Relaxed crystal structures

Dy3CuSiSe7 (P63), relaxed in r2SCANh:
{"group": "P6_3", "cell": {"a": 10.272, "c": 6.009}, "sites": [["Dy", "6c", 0.1347, 0.3566, 0], ["Cu", "2a", 0, 0, 0.4458], ["Si", "2b", "1/3", "2/3", 0.5908], ["Se", "2b", "1/3", "2/3", 0.2167], ["Se", "6c", 0.1009, 0.2609, 0.4639], ["Se", "6c", 0.1011, 0.5782, 0.7434]]}

Y3CuSiS7 (P63), relaxed in r2SCANh:
{"group": "P6_3", "cell": {"a": 9.877, "c": 5.699}, "sites": [["Y", "6c", 0.1293, 0.3575, 0], ["Cu", "2a", 0, 0, 0.4545], ["Si", "2b", "1/3", "2/3", 0.5891], ["S", "2b", "1/3", "2/3", 0.2211], ["S", "6c", 0.0944, 0.2569, 0.4709], ["S", "6c", 0.1074, 0.5835, 0.7374]]}

Lu3CuSiS7 (P63), relaxed in r2SCANh:
{"group": "P6_3", "cell": {"a": 9.662, "c": 5.744}, "sites": [["Lu", "6c", 0.1397, 0.3598, 0], ["Cu", "2a", 0, 0, 0.4164], ["Si", "2b", "1/3", "2/3", 0.5883], ["S", "2b", "1/3", "2/3", 0.2204], ["S", "6c", 0.1062, 0.2619, 0.445], ["S", "6c", 0.1029, 0.5766, 0.7397]]}

CuSc3SiS7 (P63), relaxed in r2SCANh:
{"group": "P6_3", "cell": {"a": 9.349, "c": 5.784}, "sites": [["Sc", "6c", 0.1519, 0.3624, 0], ["Cu", "2a", 0, 0, 0.3789], ["Si", "2b", "1/3", "2/3", 0.5873], ["S", "2b", "1/3", "2/3", 0.2184], ["S", "6c", 0.121, 0.2671, 0.4176], ["S", "6c", 0.0977, 0.5687, 0.7456]]}

Lu3AgSiS7 (P63), relaxed in r2SCANh:
{"group": "P6_3", "cell": {"a": 9.759, "c": 5.768}, "sites": [["Lu", "6c", 0.1413, 0.3633, 0], ["Ag", "2a", 0, 0, 0.3207], ["Si", "2b", "1/3", "2/3", 0.5879], ["S", "2b", "1/3", "2/3", 0.2201], ["S", "6c", 0.1148, 0.2765, 0.4415], ["S", "6c", 0.1051, 0.5777, 0.7415]]}

Mg3PtSiS7 (P63), relaxed in r2SCANh:
{"group": "P6_3", "cell": {"a": 9.644, "c": 5.901}, "sites": [["Mg", "6c", 0.1248, 0.4144, 0], ["Pt", "2a", 0, 0, 0.0087], ["Si", "2b", "1/3", "2/3", 0.5928], ["S", "2b", "1/3", "2/3", 0.236], ["S", "6c", 0.1617, 0.2162, 0.2575], ["S", "6c", 0.1142, 0.6251, 0.7422]]}

Lu3AuSiS7 (P63), relaxed in r2SCANh:
{"group": "P6_3", "cell": {"a": 9.816, "c": 5.727}, "sites": [["Lu", "6c", 0.1393, 0.3618, 0], ["Au", "2a", 0, 0, 0.4365], ["Si", "2b", "1/3", "2/3", 0.5954], ["S", "2b", "1/3", "2/3", 0.2263], ["S", "6c", 0.1144, 0.2792, 0.4543], ["S", "6c", 0.1059, 0.5782, 0.7482]]}

CuIr3SiS7 (P63), relaxed in r2SCAN:
{"group": "P6_3", "cell": {"a": 9.138, "c": 5.52}, "sites": [["Ir", "6c", 0.1191, 0.4148, 0], ["Cu", "2a", 0, 0, 0.425], ["Si", "2b", "1/3", "2/3", 0.5716], ["S", "2b", "1/3", "2/3", 0.1896], ["S", "6c", 0.1936, 0.2332, 0.2135], ["S", "6c", 0.104, 0.6261, 0.7504]]}

La3CuSiS7 (P63), relaxed in r2SCANh:
{"group": "P6_3", "cell": {"a": 10.352, "c": 5.843}, "sites": [["La", "6c", 0.1231, 0.3568, 0], ["Cu", "2a", 0, 0, 0.4775], ["Si", "2b", "1/3", "2/3", 0.5863], ["S", "2b", "1/3", "2/3", 0.2271], ["S", "6c", 0.0844, 0.2471, 0.4865], ["S", "6c", 0.1165, 0.5901, 0.725]]}

Lu3BeSiAsS6 (P63), relaxed in r2SCANh:
{"group": "P6_3", "cell": {"a": 9.485, "c": 6.225}, "sites": [["Lu", "6c", 0.1516, 0.3736, 0], ["Be", "2a", 0, 0, 0.3652], ["Si", "2b", "1/3", "2/3", 0.5815], ["As", "2b", "1/3", "2/3", 0.2195], ["S", "6c", 0.1031, 0.2405, 0.3991], ["S", "6c", 0.0987, 0.5738, 0.7298]]}
